Relaxed structures: I41md TaAs(001) on I4/m Nb21S8(100)

5 cells of TaAs(001) on 1 of Nb21S8(100), with [010] along [001]; the film is strained by −2.2% and −2.3% in the plane and +2.2% along its normal. The learned potential PET-MAD placed the film on the substrate, for up to three pairs of terminations. DFT then relaxed up to 6 Å on each side of the interface, with the rest of the substrate held and the rest of the film rigid, and the same atoms of each slab alone.

The interface (20 As, 42 Nb, 16 S and 20 Ta atoms), relaxed in r2SCAN+rVV10:
98
Lattice="3.3592 0 0 0 16.8004 0 0 0 40.32" pbc="T T F"
S 1.685 14.486 6.577
Nb 0.006 16.407 6.665
Nb 1.688 5.261 7.101
Nb 1.688 1.814 7.205
Nb 1.685 11.929 7.416
S 0.005 3.567 7.849
S 1.677 9.428 7.755
Nb 0.001 7.48 8.101
Nb 0.007 13.763 8.336
Nb 1.681 15.959 8.879
S 1.68 6.041 9.278
Nb 3.358 10.684 9.275
Nb 0.002 1.374 9.395
Nb 1.68 3.716 9.89
Nb 1.679 8.41 10.197
Nb 1.679 13.024 10.592
Nb 3.358 6.148 11.094
Nb 3.358 15.414 11.111
S 1.678 10.675 11.293
Nb 1.68 0.833 11.614
Nb 0 3.11 12.206
Nb 0 9.218 12.501
S 0 13.216 12.512
S 1.68 7.324 12.55
Nb 1.68 14.839 13.354
Nb 1.68 5.065 13.451
Nb 1.68 11.607 13.579
S 1.68 2.268 13.829
Nb 0 0.325 13.983
Nb 1.68 8.076 14.905
S 0 6.132 15.059
Nb 0 13.594 15.309
Nb 0 3.335 15.438
Nb 0 10.361 15.534
S 0 1.077 16.338
S 1.68 11.985 16.376
Nb 1.68 15.983 16.387
Nb 1.68 5.29 16.683
Nb 0 7.525 17.267
S 0 14.529 17.588
Nb 1.68 9.761 17.744
Nb 1.68 2.269 17.842
Nb 0 12.191 18.236
Nb 0 0.001 18.684
Nb 0 4.682 19.095
Nb 1.68 6.996 19.501
Nb 1.68 14.601 19.494
S 0 2.279 19.754
Nb 0 9.293 19.832
Nb 1.68 11.708 20.472
Nb 1.68 0.736 20.968
S 1.68 4.823 21.051
S 0 15.696 21.194
Nb 1.68 8.971 21.907
Nb 0.001 3.175 22.021
Nb 0.001 6.442 21.987
S 0.001 10.778 22.043
Nb 0.001 13.387 21.957
Ta 1.681 14.931 23.722
Ta 1.681 1.426 23.788
Ta 1.681 11.409 23.845
Ta 1.681 4.742 23.871
Ta 1.681 8.037 24.221
As 0.001 13.215 24.762
As 0.001 16.562 24.793
As 0.001 3.046 24.858
As 0.001 6.306 24.966
As 0.001 9.808 25.032
Ta 1.681 3.097 26.824
Ta 1.681 13.189 26.758
Ta 1.681 16.538 26.796
Ta 1.681 6.435 26.914
Ta 1.681 9.846 26.959
As 0.001 14.854 27.838
As 0.001 1.409 27.852
As 0.001 4.748 27.893
As 0.001 8.128 27.908
As 0.001 11.559 27.881
Ta 0.001 3.1 29.851
Ta 0.001 6.46 29.851
Ta 0.001 9.82 29.851
Ta 0.001 13.181 29.851
Ta 0.001 16.541 29.851
As 1.681 1.42 30.872
As 1.681 4.779 30.872
As 1.681 8.14 30.872
As 1.681 11.5 30.872
As 1.681 14.86 30.872
Ta 0.003 1.411 32.889
Ta 0.003 4.771 32.889
Ta 0.003 8.131 32.889
Ta 0.003 11.491 32.889
Ta 0.003 14.851 32.889
As 1.679 3.092 33.876
As 1.679 6.452 33.876
As 1.679 9.812 33.876
As 1.679 13.172 33.876
As 1.679 16.532 33.876

The strained slab of I41md TaAs(001) alone (20 As and 20 Ta atoms), relaxed in r2SCAN+rVV10:
40
Lattice="3.3592 0 0 0 16.8004 0 0 0 23.04" pbc="T T F"
Ta 1.688 1.454 6.471
Ta 1.688 4.814 6.471
Ta 1.688 8.174 6.471
Ta 1.688 11.534 6.471
Ta 1.688 14.894 6.471
As 0.009 3.134 7.371
As 0.009 6.494 7.371
As 0.009 9.854 7.371
As 0.009 13.214 7.371
As 0.009 16.574 7.371
Ta 1.688 3.134 9.348
Ta 1.688 6.494 9.348
Ta 1.688 9.854 9.348
Ta 1.688 13.214 9.348
Ta 1.688 16.574 9.348
As 0.009 1.454 10.377
As 0.009 4.814 10.377
As 0.009 8.174 10.377
As 0.009 11.534 10.377
As 0.009 14.894 10.377
Ta 0.009 3.134 12.344
Ta 0.009 6.494 12.344
Ta 0.009 9.854 12.344
Ta 0.009 13.214 12.344
Ta 0.009 16.574 12.344
As 1.689 1.453 13.364
As 1.689 4.813 13.364
As 1.689 8.173 13.364
As 1.689 11.533 13.364
As 1.689 14.893 13.364
Ta 0.012 1.444 15.381
Ta 0.012 4.804 15.381
Ta 0.012 8.164 15.381
Ta 0.012 11.524 15.381
Ta 0.012 14.885 15.381
As 1.687 3.126 16.368
As 1.687 6.486 16.368
As 1.687 9.846 16.368
As 1.687 13.206 16.368
As 1.687 16.566 16.368
